Relaxed point defects in Ba2ZrS2Se2 (Pbam)

Each is one defect in a periodic cell, named by the atoms that it adds and removes. Nearby atoms may have rearranged, and its site needn't be the most stable one. Unless it was free, the lattice is the bulk crystal's, which may come from another functional.

Zr in place of one Se atom (Ba16S16Se15Zr9, charge +5, atomic moments summing to 0.4 μB), loosely relaxed in r2SCAN:
56
Lattice="-7.7099 0 8.2628 -7.7099 0 -8.2628 0 -13.1876 0" pbc="T T T"
Ba -8.293 -4.427 -6.161
S -9.378 -0.587 -6.188
Ba -7.254 -8.497 -6.111
Se -8.475 -10.739 -4.229
Se -4.839 -9.076 -4.213
Se -6.821 -2.415 -4.18
Zr -11.507 -6.62 -4.116
Se -10.638 -4.15 -4.089
Zr -7.829 -0.062 -3.772
Ba -3.338 -10.971 -2.112
Ba -10.733 -10.722 -2.104
S -2.312 -7.161 -2.137
S -5.449 -5.978 -2.071
Ba -8.195 -4.446 -2.106
Ba -12.114 -2.251 -2.088
Ba -4.462 -2.324 -2.064
S -6.094 -12.653 -2.036
Ba -7.084 -8.721 -2.049
S -10.021 -7.284 -1.958
S -9.406 -0.494 -1.974
S -13.144 -5.974 -1.927
Zr -13.767 -11.284 -0.073
Zr -7.614 -13.168 0.021
Se -8.488 -10.658 -0.006
Se -0.758 -10.644 -0.022
Se -4.693 -9.069 -0.009
Zr -3.967 -6.517 -0.001
Zr -11.481 -6.273 0
Se -2.889 -4.123 0.015
Se -10.489 -3.984 0.009
Se -14.475 -2.601 0.014
Se -6.86 -2.486 0.014
Zr -0.394 -0.47 -0.008
S -13.646 -12.604 1.848
S -13.143 -5.992 1.936
S -10.022 -7.295 1.96
S -9.388 -0.464 1.999
S -6.086 -12.619 2.055
Ba -3.313 -10.926 2.116
Ba -10.741 -10.691 2.095
Ba -7.072 -8.758 2.053
S -2.296 -7.205 2.148
S -5.442 -6.017 2.083
Ba -8.176 -4.483 2.104
Ba -4.44 -2.271 2.067
Ba -12.09 -2.207 2.083
Zr -7.806 -0.04 3.813
Zr -11.516 -6.61 4.112
Se -10.633 -4.144 4.067
Se -8.505 -10.725 4.24
Se -4.846 -9.083 4.25
Se -6.826 -2.424 4.152
Ba -7.293 -8.446 6.091
Ba -8.307 -4.388 6.167
S -9.401 -0.627 6.19
S -5.984 -12.656 6.295

Zr in place of one Ba atom (Ba15S16Se16Zr9, charge +2), relaxed in r2SCAN:
56
Lattice="-7.7099 0 8.2628 -7.7099 0 -8.2628 0 -13.1876 0" pbc="T T T"
S -5.891 -12.549 -6.195
Zr -6.676 -10.306 -6.196
Ba -8.253 -4.642 -6.195
S -9.276 -0.474 -6.197
Se -5.026 -9.132 -4.395
Se -8.479 -10.636 -4.283
Se -6.814 -2.488 -4.203
Se -10.622 -4.159 -4.133
Zr -7.846 -0.124 -3.931
Ba -7.209 -8.611 -2.196
S -6.11 -12.655 -2.091
Ba -3.342 -10.834 -2.122
S -2.359 -7.279 -2.114
S -5.467 -5.972 -2.149
Ba -8.245 -4.428 -2.085
Ba -12.156 -2.253 -2.058
Ba -4.447 -2.257 -2.076
S -9.409 -0.51 -2.075
Ba -11.054 -10.839 -2.004
S -10.068 -7.276 -2.015
S -13.178 -5.977 -1.982
Se -8.523 -10.663 -0.119
Se -4.892 -9.081 -0.066
Zr -3.846 -6.641 0.045
Zr -11.604 -6.534 0.049
Se -2.912 -4.163 0.001
Se -10.573 -4.129 -0.017
Se -6.795 -2.467 0.009
Zr -7.607 -13.15 0.071
Se -14.524 -2.491 0.072
Se -0.767 -10.642 0.152
Se -12.737 -9.128 0.266
S -6.039 -12.576 2.068
Ba -10.69 -10.917 2.066
Ba -3.304 -10.807 2.066
Ba -7.171 -8.74 2.065
S -2.35 -7.309 2.065
S -9.994 -7.249 2.064
S -5.482 -6.019 2.069
S -13.084 -5.871 2.067
Ba -8.218 -4.439 2.066
Ba -12.059 -2.297 2.065
Ba -4.324 -2.193 2.063
S -9.258 -0.526 2.065
Zr -7.607 -13.151 4.065
Zr -3.855 -6.634 4.077
Zr -11.614 -6.529 4.071
Se -10.57 -4.129 4.149
Se -6.793 -2.468 4.122
Se -8.522 -10.666 4.249
Se -4.888 -9.08 4.199
S -6.109 -12.657 6.226
Ba -8.242 -4.431 6.218
S -9.41 -0.511 6.207
Ba -7.209 -8.615 6.327
Zr -7.849 -0.125 8.067
